Relaxed structures: Fm-3m KCl(100) on Fm-3m Mg2Ge(110)

3 cells of KCl(100) on 2 of Mg2Ge(110), with [011] along [1-10]; the film is strained by +1.6% and −4.2% in the plane and +0.5% along its normal. The learned potential PET-MAD placed the film on the substrate, for up to three pairs of terminations. DFT then relaxed up to 6 Å on each side of the interface, with the rest of the substrate held and the rest of the film rigid, and the same atoms of each slab alone.

The interface (18 Cl, 20 Ge, 18 K and 40 Mg atoms), relaxed in r2SCAN+rVV10:
96
Lattice="4.4848 0 0 0 12.685 0 0 0 53.76" pbc="T T F"
Ge 2.243 3.172 7.371
Ge 2.243 9.514 7.371
Mg 0.001 1.714 7.464
Mg 0.001 4.628 7.467
Mg 0.001 8.056 7.464
Mg 0.001 10.97 7.467
Ge 0 0 9.587
Mg 2.243 1.612 9.618
Mg 2.244 4.731 9.617
Ge 0 6.343 9.587
Mg 2.243 7.954 9.618
Mg 2.244 11.074 9.617
Mg 0 1.586 11.884
Ge 2.242 3.171 11.884
Mg 0 4.757 11.884
Mg 0 7.928 11.884
Ge 2.242 9.514 11.884
Mg 0 11.099 11.884
Ge 0 0 14.127
Mg 2.242 1.586 14.127
Mg 2.242 4.757 14.127
Ge 0 6.343 14.127
Mg 2.242 7.928 14.127
Mg 2.242 11.099 14.127
Mg 0 1.586 16.369
Ge 2.242 3.171 16.369
Mg 0 4.757 16.369
Mg 0 7.928 16.369
Ge 2.242 9.514 16.369
Mg 0 11.099 16.369
Ge 0 0 18.612
Mg 2.242 1.586 18.612
Mg 2.242 4.757 18.612
Ge 0 6.343 18.612
Mg 2.242 7.928 18.612
Mg 2.242 11.099 18.612
Mg 0 1.586 20.854
Ge 2.242 3.171 20.854
Mg 0 4.757 20.854
Mg 0 7.928 20.854
Ge 2.242 9.514 20.854
Mg 0 11.099 20.854
Mg 2.241 1.57 23.098
Mg 2.241 4.758 23.103
Ge 4.483 6.342 23.073
Mg 2.241 7.915 23.107
Mg 2.241 11.099 23.115
Ge 4.483 12.67 23.072
Mg 4.482 1.561 25.325
Mg 4.482 4.771 25.341
Mg 4.482 7.9 25.34
Ge 2.24 3.167 25.366
Ge 2.24 9.51 25.436
Mg 4.482 11.11 25.379
Mg 2.239 7.694 27.414
Ge 4.481 0.001 27.522
Mg 2.239 1.496 27.527
Mg 2.239 4.745 27.57
Ge 4.481 6.296 27.617
Mg 2.239 11.217 27.688
Cl 2.237 2.946 29.696
K 4.477 0.49 30.635
K 4.479 8.852 30.555
Cl 2.236 10.991 30.59
K 4.479 4.948 30.699
Cl 2.236 6.902 31.085
Cl 4.476 0.512 33.771
K 2.234 10.999 33.779
K 2.234 2.599 33.935
Cl 4.476 4.638 33.867
Cl 4.476 8.954 33.903
K 2.234 6.841 33.994
K 4.476 0.467 37.012
Cl 2.234 2.581 37.012
K 4.476 4.695 37.012
Cl 2.234 6.809 37.012
K 4.476 8.923 37.012
Cl 2.234 11.037 37.012
Cl 4.476 0.467 40.148
K 2.234 2.581 40.148
Cl 4.476 4.695 40.148
K 2.234 6.809 40.148
Cl 4.476 8.923 40.148
K 2.234 11.037 40.148
K 4.483 0.471 43.279
Cl 2.238 2.585 43.278
K 4.483 4.699 43.279
Cl 2.238 6.813 43.278
K 4.483 8.928 43.279
Cl 2.238 11.041 43.278
Cl 4.473 0.469 46.407
K 2.232 2.583 46.383
Cl 4.473 4.697 46.407
K 2.232 6.811 46.383
Cl 4.473 8.925 46.407
K 2.232 11.039 46.383

The strained slab of Fm-3m KCl(100) alone (18 Cl and 18 K atoms), relaxed in r2SCAN+rVV10:
36
Lattice="4.4848 0 0 0 12.685 0 0 0 28.8" pbc="T T F"
K 4.47 0.446 6.6
Cl 2.229 2.56 6.575
K 4.475 4.676 6.6
Cl 2.232 6.787 6.578
K 4.475 8.903 6.599
Cl 2.228 11.015 6.575
Cl 4.475 0.434 9.703
K 2.229 2.548 9.696
Cl 4.474 4.661 9.703
K 2.231 6.773 9.697
Cl 4.474 8.889 9.703
K 2.234 11.003 9.698
K 4.475 0.434 12.831
Cl 2.232 2.548 12.831
K 4.475 4.662 12.831
Cl 2.232 6.777 12.831
K 4.475 8.891 12.831
Cl 2.232 11.005 12.831
Cl 4.475 0.434 15.966
K 2.232 2.548 15.966
Cl 4.475 4.662 15.966
K 2.232 6.777 15.966
Cl 4.475 8.891 15.966
K 2.232 11.005 15.966
K 4.481 0.439 19.098
Cl 2.237 2.552 19.097
K 4.481 4.667 19.098
Cl 2.237 6.781 19.097
K 4.481 8.895 19.098
Cl 2.237 11.009 19.097
Cl 4.472 0.436 22.225
K 2.23 2.55 22.202
Cl 4.472 4.664 22.225
K 2.23 6.778 22.202
Cl 4.472 8.893 22.225
K 2.23 11.007 22.202
